Relaxed surfaces of O3La8Al2Ba2Sb2 (I4/mmm)

Miller indices refer to the conventional cell with roughly a = 5.0 Å, c = 37.3 Å. A slab's termination, or an adsorbate's site, needn't be the most stable one. Unless it was free, the lattice is the bulk crystal's, which may come from another functional.

A (001) slab (2 Al, 2 Ba, 8 La, 3 O and 2 Sb atoms), relaxed in r2SCAN+rVV10:
17
Lattice="5.0105 0 0 0 5.0105 0 0 0 31.911" pbc="T T F"
Ba 0 0 7.985
Sb 2.505 2.505 8.608
O 0 0 10.828
La 2.505 0 11.007
La 0 2.505 11.007
Al 2.505 2.505 13.435
La 0 0 13.472
O 0 0 15.955
La 2.505 0 15.955
La 0 2.505 15.955
La 0 0 18.439
Al 2.505 2.505 18.476
La 2.505 0 20.904
La 0 2.505 20.904
O 0 0 21.083
Sb 2.505 2.505 23.303
Ba 0 0 23.925

A (001) slab with Al2La8O3 beyond the crystal's formula (4 Al, 2 Ba, 16 La, 6 O and 2 Sb atoms), relaxed in r2SCAN+rVV10:
30
Lattice="5.0105 0 0 0 5.0105 0 0 0 44.9799" pbc="T T F"
O 0 0 7.943
La 2.505 0 7.988
La 0 2.505 7.988
Al 2.505 2.505 10.361
La 0 0 10.511
O 0 0 12.983
La 2.505 0 13.004
La 0 2.505 13.004
La 0 0 15.465
Al 2.505 2.505 15.503
La 2.505 0 17.948
La 0 2.505 17.948
O 0 0 18.067
Sb 2.505 2.505 20.346
Ba 0 0 21.045
Ba 2.505 2.505 23.935
Sb 0 0 24.634
O 2.505 2.505 26.912
La 2.505 0 27.032
La 0 2.505 27.032
Al 0 0 29.477
La 2.505 2.505 29.515
La 2.505 0 31.976
La 0 2.505 31.976
O 2.505 2.505 31.997
La 2.505 2.505 34.469
Al 0 0 34.619
La 2.505 0 36.992
La 0 2.505 36.992
O 2.505 2.505 37.037

A (001) slab with Al2Ba2La8O3 beyond the crystal's formula (8 Al, 8 Ba, 32 La, 12 O and 6 Sb atoms), relaxed in r2SCAN+rVV10:
66
Lattice="5.0105 0 0 0 10.0209 0 0 0 50.9198" pbc="T T F"
Ba 0 5.083 8.096
Ba 0 9.945 8.096
Sb 2.505 7.514 8.647
O 0 0.01 10.838
O 0 4.997 10.839
La 0 2.504 11.03
La 0 7.514 11.046
La 2.505 -0.001 11.06
La 2.505 5.008 11.06
Al 2.505 2.504 13.415
Al 2.505 7.514 13.433
La 0 0 13.467
La 0 5.008 13.467
O 0 -0.001 15.956
La 2.505 0.006 15.958
La 0 2.504 15.98
O 0 5.009 15.956
La 2.505 5.002 15.959
La 0 7.515 15.951
La 0 5.012 18.439
La 0 10.017 18.439
Al 2.505 2.504 18.491
Al 2.505 7.515 18.487
La 0 2.504 20.923
La 2.505 5.012 20.924
La 0 7.515 20.922
La 2.505 10.018 20.924
O 0 5.01 21.042
O 0 10.019 21.042
Sb 2.505 2.505 23.318
Sb 2.505 7.515 23.322
Ba 0 5.01 24.017
Ba 0 10.02 24.016
Ba 2.505 2.505 26.902
Ba 2.505 7.517 26.904
Sb 0 0.001 27.598
Sb 0 5.011 27.602
O 2.505 2.505 29.878
O 2.505 7.517 29.878
La 2.505 0.001 29.997
La 0 2.504 29.996
La 2.505 5.011 29.997
La 0 7.518 29.996
Al 0 0.001 32.433
Al 0 5.012 32.429
La 2.505 2.504 32.48
La 2.505 7.519 32.48
La 2.505 5.012 34.94
La 2.505 0.001 34.969
La 0 2.514 34.961
O 2.505 2.507 34.964
La 0 7.51 34.961
O 2.505 7.516 34.964
Al 0 0.001 37.486
La 2.505 2.507 37.453
Al 0 5.012 37.504
La 2.505 7.516 37.453
La 2.505 0.001 39.874
La 0 2.507 39.86
La 2.505 5.012 39.889
La 0 7.517 39.86
O 2.505 2.519 40.081
O 2.505 7.505 40.081
Sb 0 0.002 42.272
Ba 2.505 2.433 42.824
Ba 2.505 7.592 42.824

A (001) slab with Ba2 beyond the crystal's formula (2 Al, 4 Ba, 8 La, 3 O and 2 Sb atoms), relaxed in r2SCAN+rVV10:
19
Lattice="5.0105 0 0 0 5.0105 0 0 0 37.7068" pbc="T T F"
Ba 0 0 8.052
Ba 2.505 2.505 10.807
Sb 0 0 11.507
O 2.505 2.505 13.773
La 2.505 0 13.891
La 0 2.505 13.891
Al 0 0 16.326
La 2.505 2.505 16.374
La 2.505 0 18.853
La 0 2.505 18.853
O 2.505 2.505 18.853
La 2.505 2.505 21.333
Al 0 0 21.381
La 2.505 0 23.816
La 0 2.505 23.816
O 2.505 2.505 23.934
Sb 0 0 26.2
Ba 2.505 2.505 26.9
Ba 0 0 29.655

A (001) slab with Ba2 beyond the crystal's formula (4 Al, 6 Ba, 16 La, 6 O and 4 Sb atoms), relaxed in r2SCAN+rVV10:
36
Lattice="5.0105 0 0 0 10.0209 0 0 0 37.7068" pbc="T T F"
Ba 0 0 8.101
Ba 2.505 2.578 10.848
Ba 2.505 7.442 10.848
Sb 0 0 11.475
Sb 0 5.01 11.558
O 2.505 2.498 13.75
O 2.505 7.523 13.75
La 2.505 0 13.902
La 0 2.486 13.904
La 2.505 5.01 13.897
La 0 7.535 13.904
Al 0 0 16.327
Al 0 5.01 16.336
La 2.505 2.52 16.372
La 2.505 7.5 16.372
La 2.505 0 18.849
La 0 2.505 18.853
O 2.505 2.505 18.853
La 2.505 5.01 18.858
La 0 7.516 18.853
O 2.505 7.516 18.853
La 2.505 2.49 21.334
La 2.505 7.531 21.334
Al 0 0 21.371
Al 0 5.01 21.38
La 2.505 0 23.81
La 0 2.525 23.803
La 2.505 5.01 23.805
La 0 7.496 23.803
O 2.505 2.513 23.957
O 2.505 7.508 23.957
Sb 0 0 26.148
Sb 0 5.01 26.232
Ba 2.505 2.432 26.858
Ba 2.505 7.589 26.858
Ba 0 5.01 29.606

A (001) slab with Ba4Sb2 beyond the crystal's formula (4 Al, 8 Ba, 16 La, 6 O and 6 Sb atoms), relaxed in r2SCAN+rVV10:
40
Lattice="5.0105 0 0 0 10.0209 0 0 0 39.0838" pbc="T T F"
Sb 0 0 8.156
Ba 2.505 2.255 8.431
Ba 2.505 7.766 8.431
Ba 0 0 11.538
Ba 0 5.01 11.467
Sb 2.505 2.53 12.164
Sb 2.505 7.491 12.164
O 0 5.01 14.439
O 0 0 14.487
La 2.505 0 14.576
La 0 2.506 14.571
La 2.505 5.01 14.566
La 0 7.515 14.571
Al 2.505 2.504 17.008
Al 2.505 7.517 17.008
La 0 0 17.068
La 0 5.01 17.061
O 0 0 19.542
La 2.505 0 19.542
La 0 2.508 19.542
O 0 5.01 19.542
La 2.505 5.01 19.542
La 0 7.513 19.542
La 0 0 22.016
La 0 5.01 22.023
Al 2.505 2.504 22.076
Al 2.505 7.517 22.076
La 2.505 0 24.508
La 0 2.506 24.513
La 2.505 5.01 24.518
La 0 7.515 24.513
O 0 0 24.597
O 0 5.01 24.645
Sb 2.505 2.53 26.92
Sb 2.505 7.491 26.92
Ba 0 0 27.546
Ba 0 5.01 27.617
Ba 2.505 2.255 30.653
Ba 2.505 7.766 30.653
Sb 0 0 30.928
